Relaxed structures from a DFT study of SiMeCl3 adsorbed on bare cubic TaN(100), distorted

They can include metastable forms and reference structures, such as a clean host or a free molecule. Learned potentials proposed many of the starting structures, and made any amorphous part.

A slab (CCl3H3N48SiTa48), relaxed in r2SCAN+rVV10 with the first 32 atoms held:
104
Lattice="12.4087 0 0 0 12.4087 0 0 0 26" pbc="T T F"
N 0 0 5
N 3.102 0 5
N 6.204 0 5
N 9.306 0 5
Ta 1.551 1.551 5
Ta 4.653 1.551 5
Ta 7.755 1.551 5
Ta 10.858 1.551 5
N 0 3.102 5
N 3.102 3.102 5
N 6.204 3.102 5
N 9.306 3.102 5
Ta 1.551 4.653 5
Ta 4.653 4.653 5
Ta 7.755 4.653 5
Ta 10.858 4.653 5
N 0 6.204 5
N 3.102 6.204 5
N 6.204 6.204 5
N 9.306 6.204 5
Ta 1.551 7.755 5
Ta 4.653 7.755 5
Ta 7.755 7.755 5
Ta 10.858 7.755 5
N 0 9.306 5
N 3.102 9.306 5
N 6.204 9.306 5
N 9.306 9.306 5
Ta 1.551 10.858 5
Ta 4.653 10.858 5
Ta 7.755 10.858 5
Ta 10.858 10.858 5
Ta 9.17 0.014 7.109
N 4.615 1.364 7.107
N 10.86 1.38 7.137
N 1.588 1.728 7.101
Ta 9.45 3.095 7.111
N 1.599 4.454 7.1
N 7.764 4.507 7.149
N 4.605 4.835 7.092
N 10.85 4.821 7.146
Ta 9.171 6.225 7.128
N 4.602 7.572 7.103
N 10.871 7.578 7.142
N 1.598 7.944 7.104
N 7.738 7.908 7.133
Ta 9.443 9.28 7.108
N 1.592 10.671 7.095
N 7.774 10.692 7.135
N 4.616 11.05 7.099
N 10.841 11.015 7.144
Ta 6.299 0.009 7.233
N 7.764 1.73 7.155
Ta 3.32 3.089 7.151
Ta 6.052 3.115 7.207
Ta 12.322 3.103 7.233
Ta 0.155 6.198 7.195
Ta 2.889 6.199 7.167
Ta 3.32 9.317 7.155
Ta 6.048 9.293 7.21
Ta 12.324 9.305 7.233
Ta 0.151 12.403 7.205
Ta 2.895 12.404 7.16
Ta 6.264 6.208 7.278
Ta 4.78 1.467 9.225
Ta 1.428 1.612 9.218
Ta 10.973 1.666 9.232
Ta 10.981 4.55 9.241
Ta 1.427 4.586 9.218
Ta 7.663 4.732 9.244
Ta 1.429 7.828 9.22
Ta 10.989 7.865 9.238
Ta 10.983 10.744 9.238
Ta 1.432 10.796 9.215
Ta 4.773 10.959 9.218
Ta 7.631 10.983 9.235
Ta 7.63 1.435 9.25
N 3.119 3.097 9.307
N 9.309 3.111 9.344
Ta 4.756 4.716 9.306
N 3.049 6.208 9.334
N 9.332 6.184 9.342
Ta 4.782 7.676 9.282
Ta 7.672 7.653 9.321
N 3.136 9.302 9.323
N 9.315 9.31 9.316
N 3.065 0.007 9.38
N 9.303 0.003 9.353
N 6.26 3.081 9.537
N 6.24 9.34 9.479
N 12.377 6.206 9.555
N 12.367 12.407 9.558
N 6.189 0 9.932
N 0.03 3.098 9.891
N 0.032 9.312 9.9
N 6.287 6.107 10.245
Cl 4.465 4.591 11.841
Cl 7.877 7.827 11.868
Si 6.065 6.324 11.954
Cl 4.588 7.862 11.984
H 7.273 4.885 13.493
C 6.593 5.731 13.635
H 5.733 5.376 14.201
H 7.122 6.51 14.181

A slab (CCl3H3N48SiTa48), relaxed in r2SCAN+rVV10 with the first 32 atoms held:
104
Lattice="12.4087 0 0 0 12.4087 0 0 0 26" pbc="T T F"
N 0 0 5
N 3.102 0 5
N 6.204 0 5
N 9.306 0 5
Ta 1.551 1.551 5
Ta 4.653 1.551 5
Ta 7.755 1.551 5
Ta 10.858 1.551 5
N 0 3.102 5
N 3.102 3.102 5
N 6.204 3.102 5
N 9.306 3.102 5
Ta 1.551 4.653 5
Ta 4.653 4.653 5
Ta 7.755 4.653 5
Ta 10.858 4.653 5
N 0 6.204 5
N 3.102 6.204 5
N 6.204 6.204 5
N 9.306 6.204 5
Ta 1.551 7.755 5
Ta 4.653 7.755 5
Ta 7.755 7.755 5
Ta 10.858 7.755 5
N 0 9.306 5
N 3.102 9.306 5
N 6.204 9.306 5
N 9.306 9.306 5
Ta 1.551 10.858 5
Ta 4.653 10.858 5
Ta 7.755 10.858 5
Ta 10.858 10.858 5
Ta 9.17 0.015 7.109
N 4.615 1.364 7.107
N 10.861 1.379 7.137
N 1.588 1.728 7.101
Ta 9.451 3.094 7.111
N 1.599 4.455 7.1
N 7.764 4.505 7.15
N 4.605 4.835 7.092
N 10.849 4.821 7.146
Ta 9.171 6.225 7.128
N 4.602 7.572 7.103
N 10.87 7.578 7.142
N 1.598 7.944 7.104
N 7.738 7.909 7.133
Ta 9.443 9.281 7.108
N 1.593 10.67 7.095
N 7.774 10.692 7.135
N 4.616 11.05 7.099
N 10.841 11.016 7.144
Ta 6.298 0.009 7.234
N 7.764 1.731 7.155
Ta 3.32 3.089 7.151
Ta 6.052 3.115 7.207
Ta 12.322 3.103 7.233
Ta 0.154 6.198 7.195
Ta 2.889 6.199 7.167
Ta 3.32 9.316 7.155
Ta 6.048 9.294 7.209
Ta 12.323 9.305 7.233
Ta 0.151 12.402 7.205
Ta 2.894 12.404 7.16
Ta 6.265 6.208 7.277
Ta 4.78 1.467 9.225
Ta 1.428 1.613 9.218
Ta 10.973 1.666 9.232
Ta 10.981 4.55 9.241
Ta 1.427 4.586 9.218
Ta 7.665 4.733 9.244
Ta 1.429 7.828 9.22
Ta 10.989 7.865 9.238
Ta 10.983 10.744 9.238
Ta 1.433 10.796 9.215
Ta 4.774 10.96 9.218
Ta 7.631 10.983 9.235
Ta 7.631 1.435 9.25
N 3.119 3.097 9.308
N 9.308 3.111 9.345
Ta 4.757 4.716 9.305
N 3.049 6.207 9.334
N 9.333 6.184 9.342
Ta 4.781 7.677 9.282
Ta 7.671 7.653 9.322
N 3.136 9.301 9.323
N 9.315 9.31 9.315
N 3.065 0.006 9.38
N 9.304 0.002 9.353
N 6.261 3.081 9.536
N 6.24 9.341 9.479
N 12.377 6.205 9.555
N 12.367 12.407 9.557
N 6.189 0 9.932
N 0.03 3.098 9.891
N 0.032 9.312 9.9
N 6.287 6.107 10.245
Cl 4.471 4.588 11.843
Cl 7.876 7.831 11.866
Si 6.06 6.32 11.954
Cl 4.585 7.859 11.983
H 7.368 4.977 13.5
C 6.604 5.748 13.638
H 5.772 5.308 14.186
H 7.048 6.568 14.199

A slab (CCl3H3N48SiTa48), relaxed in r2SCAN+rVV10 with the first 32 atoms held:
104
Lattice="12.4087 0 0 0 12.4087 0 0 0 26" pbc="T T F"
N 0 0 5
N 3.102 0 5
N 6.204 0 5
N 9.306 0 5
Ta 1.551 1.551 5
Ta 4.653 1.551 5
Ta 7.755 1.551 5
Ta 10.858 1.551 5
N 0 3.102 5
N 3.102 3.102 5
N 6.204 3.102 5
N 9.306 3.102 5
Ta 1.551 4.653 5
Ta 4.653 4.653 5
Ta 7.755 4.653 5
Ta 10.858 4.653 5
N 0 6.204 5
N 3.102 6.204 5
N 6.204 6.204 5
N 9.306 6.204 5
Ta 1.551 7.755 5
Ta 4.653 7.755 5
Ta 7.755 7.755 5
Ta 10.858 7.755 5
N 0 9.306 5
N 3.102 9.306 5
N 6.204 9.306 5
N 9.306 9.306 5
Ta 1.551 10.858 5
Ta 4.653 10.858 5
Ta 7.755 10.858 5
Ta 10.858 10.858 5
Ta 2.915 0.006 7.143
Ta 9.161 0.019 7.128
N 4.643 1.349 7.111
N 10.89 1.383 7.051
N 1.538 1.744 7.101
N 7.742 1.721 7.12
Ta 3.289 3.073 7.149
Ta 9.466 3.083 7.129
N 1.561 4.45 7.128
N 7.751 4.474 7.119
N 4.6 4.813 7.109
N 10.835 4.826 7.119
Ta 2.899 6.189 7.123
Ta 9.13 6.196 7.114
N 4.599 7.575 7.105
N 10.84 7.571 7.132
N 1.573 7.943 7.119
N 7.764 7.929 7.148
Ta 3.304 9.315 7.139
Ta 9.475 9.309 7.117
N 1.578 10.659 7.125
N 7.776 10.687 7.127
N 10.852 11.028 7.125
N 4.63 11.05 7.119
Ta 6.063 3.087 7.218
Ta 0.124 6.191 7.248
Ta 6.28 6.208 7.217
Ta 6.072 9.308 7.207
Ta 0.134 12.399 7.239
Ta 6.326 0.004 7.264
Ta 12.251 3.107 7.294
Ta 12.271 9.317 7.273
Ta 1.512 1.51 9.194
Ta 4.728 1.538 9.211
Ta 1.462 4.68 9.22
Ta 4.754 4.747 9.225
Ta 7.613 4.78 9.225
Ta 1.481 7.707 9.213
Ta 4.762 7.697 9.22
Ta 7.618 7.664 9.245
Ta 10.941 7.845 9.22
Ta 1.47 10.868 9.215
Ta 4.739 10.867 9.213
Ta 7.655 10.955 9.221
Ta 7.653 1.49 9.283
Ta 10.919 1.624 9.303
N 9.237 3.132 9.27
Ta 10.926 4.578 9.29
N 9.28 6.22 9.343
N 9.273 9.284 9.305
N 9.303 12.399 9.306
N 3.131 3.114 9.367
N 3.075 6.206 9.425
N 3.138 9.295 9.358
Ta 10.945 10.757 9.378
N 3.077 12.392 9.435
N 12.385 0.005 9.523
N 6.199 3.131 9.542
N 0.116 3.09 9.608
N 12.36 6.215 9.618
N 0.117 9.263 9.637
N 6.232 9.311 9.581
N 6.134 12.399 9.739
N 6.173 6.216 9.915
Si 10.328 2.077 11.799
Cl 10.715 10.753 11.782
Cl 8.143 1.73 11.903
Cl 10.507 4.303 11.898
C 10.816 1.647 13.541
H 10.67 0.577 13.692
H 11.875 1.876 13.684
H 10.235 2.204 14.278

A slab (CCl3H3N48SiTa48), relaxed in rev-vdW-DF2 with the first 32 atoms held:
104
Lattice="12.4534 0 0 0 12.4534 0 0 0 26.0936" pbc="T T F"
N 0 0 5.018
N 3.113 0 5.018
N 6.226 0 5.018
N 9.339 0 5.018
Ta 1.557 1.557 5.018
Ta 4.67 1.557 5.018
Ta 7.783 1.557 5.018
Ta 10.897 1.557 5.018
N 0 3.113 5.018
N 3.113 3.113 5.018
N 6.226 3.113 5.018
N 9.339 3.113 5.018
Ta 1.557 4.67 5.018
Ta 4.67 4.67 5.018
Ta 7.783 4.67 5.018
Ta 10.897 4.67 5.018
N 0 6.226 5.018
N 3.113 6.226 5.018
N 6.226 6.226 5.018
N 9.339 6.226 5.018
Ta 1.557 7.783 5.018
Ta 4.67 7.783 5.018
Ta 7.783 7.783 5.018
Ta 10.897 7.783 5.018
N 0 9.339 5.018
N 3.113 9.339 5.018
N 6.226 9.339 5.018
N 9.339 9.339 5.018
Ta 1.557 10.897 5.018
Ta 4.67 10.897 5.018
Ta 7.783 10.897 5.018
Ta 10.897 10.897 5.018
N 4.665 1.386 7.146
N 10.878 1.391 7.139
N 4.636 4.822 7.121
N 4.63 7.624 7.129
N 10.884 7.609 7.142
N 7.786 7.946 7.146
N 4.67 11.07 7.14
N 10.873 11.059 7.146
Ta 9.189 0.005 7.173
N 1.572 1.718 7.168
N 7.804 1.742 7.17
Ta 3.284 3.095 7.169
Ta 6.1 3.13 7.247
Ta 9.511 3.116 7.167
Ta 12.337 3.111 7.231
N 1.577 4.484 7.157
N 7.797 4.513 7.18
N 10.881 4.843 7.152
Ta 2.958 6.219 7.187
Ta 9.175 6.239 7.191
N 1.582 7.964 7.162
Ta 6.099 9.319 7.244
Ta 9.505 9.332 7.168
Ta 12.336 9.343 7.232
Ta 3.287 9.355 7.174
N 1.571 10.724 7.164
N 7.801 10.718 7.156
Ta 2.967 12.447 7.18
Ta 6.342 0.006 7.257
Ta 0.106 6.224 7.252
Ta 6.287 6.228 7.278
Ta 0.103 12.45 7.253
Ta 1.448 1.476 9.284
Ta 4.761 1.525 9.259
Ta 7.695 1.473 9.282
Ta 10.98 1.523 9.255
N 3.121 3.112 9.331
Ta 1.459 4.75 9.271
Ta 4.752 4.712 9.349
Ta 7.707 4.721 9.296
Ta 10.979 4.694 9.262
Ta 1.453 7.708 9.274
Ta 4.766 7.728 9.324
Ta 10.984 7.759 9.254
N 3.142 9.332 9.342
Ta 10.986 10.934 9.261
Ta 1.451 10.985 9.28
Ta 4.748 10.954 9.254
Ta 7.689 10.991 9.271
N 9.353 3.121 9.375
N 3.079 6.233 9.436
Ta 7.722 7.707 9.352
N 9.356 9.346 9.351
N 3.097 0.01 9.479
N 9.335 -0.001 9.477
N 9.358 6.203 9.455
N 6.253 9.373 9.521
N 0.026 3.112 9.608
N 6.276 3.093 9.584
N 0.026 9.344 9.606
N 6.202 0.004 9.816
N 12.422 0.002 9.838
N 12.42 6.226 9.794
N 6.314 6.134 10.262
Cl 4.5 4.59 11.882
Cl 7.903 7.875 11.9
Si 6.107 6.343 11.987
Cl 4.601 7.886 12.014
H 7.306 4.896 13.555
C 6.63 5.757 13.685
H 7.167 6.545 14.226
H 5.755 5.42 14.254

A slab (CCl3H3N48SiTa48), relaxed in vdW-DF2 with the first 32 atoms held:
104
Lattice="12.7711 0 0 0 12.7711 0 0 0 26.7592" pbc="T T F"
N 0 0 5.146
N 3.193 0 5.146
N 6.385 0 5.146
N 9.578 0 5.146
Ta 1.596 1.596 5.146
Ta 4.789 1.596 5.146
Ta 7.981 1.596 5.146
Ta 11.175 1.596 5.146
N 0 3.193 5.146
N 3.193 3.193 5.146
N 6.385 3.193 5.146
N 9.578 3.193 5.146
Ta 1.596 4.789 5.146
Ta 4.789 4.789 5.146
Ta 7.981 4.789 5.146
Ta 11.175 4.789 5.146
N 0 6.385 5.146
N 3.193 6.385 5.146
N 6.385 6.385 5.146
N 9.578 6.385 5.146
Ta 1.596 7.981 5.146
Ta 4.789 7.981 5.146
Ta 7.981 7.981 5.146
Ta 11.175 7.981 5.146
N 0 9.578 5.146
N 3.193 9.578 5.146
N 6.385 9.578 5.146
N 9.578 9.578 5.146
Ta 1.596 11.175 5.146
Ta 4.789 11.175 5.146
Ta 7.981 11.175 5.146
Ta 11.175 11.175 5.146
Ta 9.508 0.116 7.328
N 4.746 1.434 7.33
N 1.647 1.754 7.329
Ta 9.665 3.066 7.326
N 1.663 4.574 7.313
N 4.747 4.993 7.325
N 4.744 7.806 7.333
N 1.649 8.144 7.332
N 7.84 8.099 7.312
Ta 9.64 9.414 7.328
N 1.663 10.97 7.316
N 8.034 11.062 7.345
N 4.731 11.385 7.325
N 11.263 1.426 7.38
N 7.91 1.759 7.393
Ta 3.449 3.209 7.365
Ta 6.211 3.235 7.422
N 8.029 4.721 7.36
N 11.126 4.893 7.353
Ta 0.191 6.347 7.403
Ta 2.966 6.367 7.388
Ta 9.524 6.545 7.371
N 11.298 7.828 7.382
Ta 3.436 9.594 7.369
Ta 6.191 9.601 7.418
N 11.122 11.251 7.351
Ta 0.187 12.734 7.414
Ta 2.957 12.753 7.379
Ta 6.442 0.017 7.506
Ta 12.727 3.177 7.499
Ta 12.736 9.567 7.512
Ta 6.406 6.38 7.569
Ta 4.946 1.488 9.547
Ta 1.446 1.7 9.549
N 3.185 3.179 9.52
Ta 11.312 4.647 9.54
Ta 1.437 4.673 9.54
Ta 7.871 4.898 9.547
Ta 1.464 8.074 9.547
Ta 11.311 11.016 9.534
Ta 1.444 11.057 9.543
Ta 4.95 11.322 9.547
Ta 7.84 11.333 9.536
N 3.187 0.009 9.593
Ta 7.843 1.45 9.578
Ta 11.321 1.738 9.564
N 9.601 3.198 9.591
N 9.614 6.344 9.618
N 3.154 6.389 9.575
Ta 4.939 7.892 9.578
Ta 7.945 7.882 9.558
Ta 11.344 8.104 9.569
N 3.212 9.561 9.563
N 9.597 9.576 9.576
N 9.557 12.767 9.6
Ta 4.891 4.87 9.694
N 6.427 9.618 9.741
N 6.46 3.178 9.782
N 12.744 6.373 9.799
N 12.727 12.751 9.791
N 6.381 0.005 10.312
N 0.02 3.185 10.287
N 0.03 9.573 10.281
N 6.528 6.33 10.647
Cl 4.428 4.523 12.138
Si 6.52 6.741 12.33
Cl 8.211 8.158 12.316
Cl 4.833 8.084 12.453
H 7.34 4.858 13.679
C 6.818 5.787 13.916
H 5.874 5.537 14.395
H 7.437 6.384 14.588

A slab (CCl3H3N48SiTa48), relaxed in rev-vdW-DF2 with the first 32 atoms held:
104
Lattice="12.4534 0 0 0 12.4534 0 0 0 26.0936" pbc="T T F"
N 0 0 5.018
N 3.113 0 5.018
N 6.226 0 5.018
N 9.339 0 5.018
Ta 1.557 1.557 5.018
Ta 4.67 1.557 5.018
Ta 7.783 1.557 5.018
Ta 10.897 1.557 5.018
N 0 3.113 5.018
N 3.113 3.113 5.018
N 6.226 3.113 5.018
N 9.339 3.113 5.018
Ta 1.557 4.67 5.018
Ta 4.67 4.67 5.018
Ta 7.783 4.67 5.018
Ta 10.897 4.67 5.018
N 0 6.226 5.018
N 3.113 6.226 5.018
N 6.226 6.226 5.018
N 9.339 6.226 5.018
Ta 1.557 7.783 5.018
Ta 4.67 7.783 5.018
Ta 7.783 7.783 5.018
Ta 10.897 7.783 5.018
N 0 9.339 5.018
N 3.113 9.339 5.018
N 6.226 9.339 5.018
N 9.339 9.339 5.018
Ta 1.557 10.897 5.018
Ta 4.67 10.897 5.018
Ta 7.783 10.897 5.018
Ta 10.897 10.897 5.018
N 10.927 1.386 7.075
N 1.547 1.733 7.144
N 7.78 1.725 7.138
N 7.791 4.49 7.143
N 4.65 4.83 7.149
N 10.882 4.843 7.133
N 4.651 7.606 7.149
N 10.896 11.066 7.136
Ta 2.956 0.001 7.182
Ta 9.198 0.015 7.176
N 4.667 1.374 7.154
Ta 3.274 3.1 7.177
Ta 9.509 3.097 7.17
N 1.563 4.486 7.162
Ta 2.948 6.215 7.164
Ta 6.333 6.225 7.25
Ta 9.176 6.218 7.166
N 10.881 7.603 7.157
N 1.57 7.953 7.157
N 7.798 7.954 7.17
Ta 3.282 9.337 7.167
Ta 6.11 9.341 7.245
Ta 9.513 9.347 7.164
N 1.573 10.709 7.155
N 7.806 10.728 7.156
N 4.659 11.071 7.161
Ta 6.356 0.004 7.278
Ta 6.106 3.099 7.255
Ta 12.303 3.119 7.289
Ta 0.116 6.213 7.274
Ta 12.315 9.348 7.271
Ta 0.12 12.442 7.266
Ta 1.535 1.516 9.251
Ta 7.703 1.519 9.32
Ta 4.727 1.566 9.263
Ta 10.949 1.597 9.329
N 9.286 3.14 9.325
Ta 10.949 4.63 9.323
Ta 1.488 4.716 9.27
Ta 4.727 4.692 9.263
Ta 7.669 4.76 9.255
Ta 1.494 7.73 9.267
Ta 7.683 7.732 9.274
Ta 4.747 7.792 9.259
Ta 10.974 7.824 9.257
Ta 1.508 10.927 9.261
Ta 4.741 10.884 9.266
Ta 7.695 10.952 9.262
N 3.132 3.121 9.443
N 9.318 6.24 9.414
N 3.136 9.335 9.432
N 9.315 9.313 9.368
Ta 10.964 10.833 9.405
N 9.332 12.439 9.365
N 3.101 6.232 9.472
N 3.111 12.443 9.484
N 12.45 0.006 9.563
N 0.086 3.11 9.586
N 6.223 3.139 9.605
N 0.088 9.312 9.604
N 12.424 6.235 9.669
N 6.251 9.345 9.652
N 6.169 12.445 9.698
N 6.176 6.238 9.754
Si 10.385 2.057 11.834
Cl 10.783 10.803 11.816
Cl 8.167 1.727 11.936
Cl 10.583 4.31 11.924
C 10.859 1.65 13.599
H 11.925 1.884 13.745
H 10.71 0.574 13.766
H 10.267 2.222 14.328

A slab (CCl3H3N48SiTa48), relaxed in vdW-DF2 with the first 32 atoms held:
104
Lattice="12.7711 0 0 0 12.7711 0 0 0 26.7592" pbc="T T F"
N 0 0 5.146
N 3.193 0 5.146
N 6.385 0 5.146
N 9.578 0 5.146
Ta 1.596 1.596 5.146
Ta 4.789 1.596 5.146
Ta 7.981 1.596 5.146
Ta 11.175 1.596 5.146
N 0 3.193 5.146
N 3.193 3.193 5.146
N 6.385 3.193 5.146
N 9.578 3.193 5.146
Ta 1.596 4.789 5.146
Ta 4.789 4.789 5.146
Ta 7.981 4.789 5.146
Ta 11.175 4.789 5.146
N 0 6.385 5.146
N 3.193 6.385 5.146
N 6.385 6.385 5.146
N 9.578 6.385 5.146
Ta 1.596 7.981 5.146
Ta 4.789 7.981 5.146
Ta 7.981 7.981 5.146
Ta 11.175 7.981 5.146
N 0 9.578 5.146
N 3.193 9.578 5.146
N 6.385 9.578 5.146
N 9.578 9.578 5.146
Ta 1.596 11.175 5.146
Ta 4.789 11.175 5.146
Ta 7.981 11.175 5.146
Ta 11.175 11.175 5.146
N 11.337 1.481 7.225
N 4.71 1.42 7.339
N 1.592 1.797 7.325
N 1.602 4.578 7.343
N 7.986 4.62 7.33
N 11.087 4.863 7.335
N 4.701 4.997 7.33
Ta 2.934 6.361 7.339
Ta 9.403 6.415 7.313
N 4.708 7.815 7.331
Ta 9.719 9.562 7.327
N 1.62 10.937 7.348
N 11.153 11.339 7.345
N 4.696 11.358 7.327
Ta 9.541 0.174 7.37
N 7.829 1.711 7.362
Ta 9.63 3.014 7.38
Ta 3.401 3.197 7.372
Ta 6.179 3.207 7.396
N 11.154 7.78 7.389
N 1.598 8.152 7.35
N 7.969 8.186 7.403
Ta 3.409 9.588 7.368
Ta 6.224 9.609 7.405
N 8.032 11.121 7.351
Ta 0.176 12.739 7.434
Ta 2.942 12.758 7.362
Ta 6.403 0.005 7.517
Ta 0.115 6.346 7.453
Ta 6.431 6.413 7.468
Ta 12.638 9.581 7.525
Ta 12.645 3.21 7.576
Ta 1.503 1.582 9.505
N 9.456 3.247 9.537
Ta 1.461 4.779 9.532
Ta 4.906 4.928 9.533
Ta 7.799 4.945 9.517
Ta 4.916 7.887 9.535
Ta 1.479 7.989 9.528
Ta 11.263 8.127 9.544
Ta 1.456 11.118 9.533
Ta 7.833 11.339 9.541
Ta 4.924 1.487 9.557
Ta 7.829 1.498 9.62
Ta 11.197 1.691 9.628
N 3.196 3.199 9.557
Ta 11.237 4.676 9.597
N 3.14 6.394 9.637
N 9.501 6.396 9.588
Ta 7.809 7.853 9.568
N 3.195 9.557 9.567
N 9.564 9.57 9.565
Ta 4.925 11.284 9.55
N 3.15 12.761 9.641
N 9.555 12.757 9.594
Ta 11.262 11.046 9.729
N 12.735 0.001 9.778
N 6.348 3.213 9.761
N 12.689 6.387 9.848
N 6.408 9.6 9.788
N 0.108 3.167 9.979
N 0.101 9.52 10.07
N 6.343 6.399 10.289
N 6.319 12.745 10.298
Si 10.627 2.143 12.187
Cl 10.997 11.117 12.172
Cl 8.389 1.833 12.344
Cl 10.818 4.453 12.276
C 11.184 1.727 13.941
H 12.246 1.969 14.042
H 11.051 0.657 14.114
H 10.622 2.288 14.689
